Relaxed crystal structures

Nb7N8 (Fm-3m), relaxed in r2SCAN:
{"group": "Fm-3m", "cell": {"a": 8.72}, "sites": [["Nb", "4b", 0.5, 0.5, 0.5], ["Nb", "24d", 0, 0.25, 0.25], ["N", "8c", 0.25, 0.25, 0.25], ["N", "24e", 0.2496, 0, 0]]}

Ti2Mo2N3 (I4/mmm), relaxed in r2SCAN:
{"group": "I4/mmm", "cell": {"a": 4.23, "c": 8.357}, "sites": [["Mo", "4c", 0, 0.5, 0], ["Ti", "4e", 0, 0, 0.2505], ["N", "2a", 0, 0, 0], ["N", "4d", 0, 0.5, 0.25]]}

V4N3 (I4/mmm), relaxed in r2SCAN:
{"group": "I4/mmm", "cell": {"a": 4.077, "c": 7.972}, "sites": [["V", "4c", 0, 0.5, 0], ["V", "4e", 0, 0, 0.2556], ["N", "2a", 0, 0, 0], ["N", "4d", 0, 0.5, 0.25]]}

Mo4N2H (I-4m2), relaxed in r2SCAN:
{"group": "I-4m2", "cell": {"a": 4.219, "c": 8.283}, "sites": [["Mo", "4e", 0, 0, 0.2533], ["Mo", "4f", 0, 0.5, 0.5072], ["N", "2a", 0, 0, 0], ["N", "2c", 0, 0.5, 0.25], ["H", "2b", 0, 0, 0.5]]}

Y3Ni2B2N3 (I4/mmm), relaxed in r2SCAN:
{"group": "I4/mmm", "cell": {"a": 3.461, "c": 20.078}, "sites": [["Y", "2a", 0, 0, 0], ["Y", "4e", 0, 0, 0.3764], ["Ni", "4d", 0, 0.5, 0.25], ["B", "4e", 0, 0, 0.1895], ["N", "4e", 0, 0, 0.1167], ["N", "2b", 0, 0, 0.5]]}

Nb3N4 (Pm-3m), relaxed in r2SCAN:
{"group": "Pm-3m", "cell": {"a": 4.289}, "sites": [["Nb", "3c", 0, 0.5, 0.5], ["N", "1b", 0.5, 0.5, 0.5], ["N", "3d", 0.5, 0, 0]]}

NbN (R-3m), relaxed in PBEsol:
{"group": "R-3m", "cell": {"a": 2.973, "c": 24.645}, "sites": [["Nb", "3a", 0, 0, 0], ["Nb", "6c", 0, 0, 0.2227], ["N", "6c", 0, 0, 0.3905], ["N", "3b", 0, 0, 0.5]]}

Nb6N7 (R-3), relaxed in PBEsol:
{"group": "R-3", "cell": {"a": 8.076, "c": 7.54}, "sites": [["Nb", "18f", 0.4231, 0.1364, 0.0152], ["N", "3b", 0, 0, 0.5], ["N", "18f", 0.4261, 0.146, 0.4974]]}

CuTi6NbN8 (Fm-3m), relaxed in r2SCAN:
{"group": "Fm-3m", "cell": {"a": 8.534}, "sites": [["Cu", "4a", 0, 0, 0], ["Nb", "4b", 0.5, 0.5, 0.5], ["Ti", "24d", 0, 0.25, 0.25], ["N", "8c", 0.25, 0.25, 0.25], ["N", "24e", 0.2525, 0, 0]]}

Mo4N3H (P63/mmc), relaxed in PBEsol:
{"group": "P6_3/mmc", "cell": {"a": 2.856, "c": 21.435}, "sites": [["Mo", "4f", "1/3", "2/3", 0.054], ["Mo", "4f", "1/3", "2/3", 0.1847], ["N", "4f", "1/3", "2/3", 0.6175], ["N", "2b", 0, 0, 0.25], ["H", "2a", 0, 0, 0]]}

Mo4N3H (P63/mmc), relaxed in PBEsol:
{"group": "P6_3/mmc", "cell": {"a": 5.636, "c": 5.623}, "sites": [["Mo", "2a", 0, 0, 0], ["Mo", "6g", 0.5, 0, 0], ["N", "6h", 0.8318, 0.6636, 0.25], ["H", "2c", "1/3", "2/3", 0.25]]}

Mo4N2H (R3m), relaxed in PBEsol:
{"group": "R3m", "cell": {"a": 2.862, "c": 30.38}, "sites": [["Mo", "3a", 0, 0, 0], ["Mo", "3a", 0, 0, 0.0915], ["Mo", "3a", 0, 0, 0.183], ["Mo", "3a", 0, 0, 0.5932], ["N", "3a", 0, 0, 0.7116], ["N", "3a", 0, 0, 0.4722], ["H", "3a", 0, 0, 0.889]]}

Mo4N2H (P-3m1), relaxed in r2SCAN:
{"group": "P-3m1", "cell": {"a": 2.89, "c": 10.125}, "sites": [["Mo", "2d", "1/3", "2/3", 0.1108], ["Mo", "2d", "1/3", "2/3", 0.3871], ["N", "2d", "1/3", "2/3", 0.7479], ["H", "1a", 0, 0, 0]]}
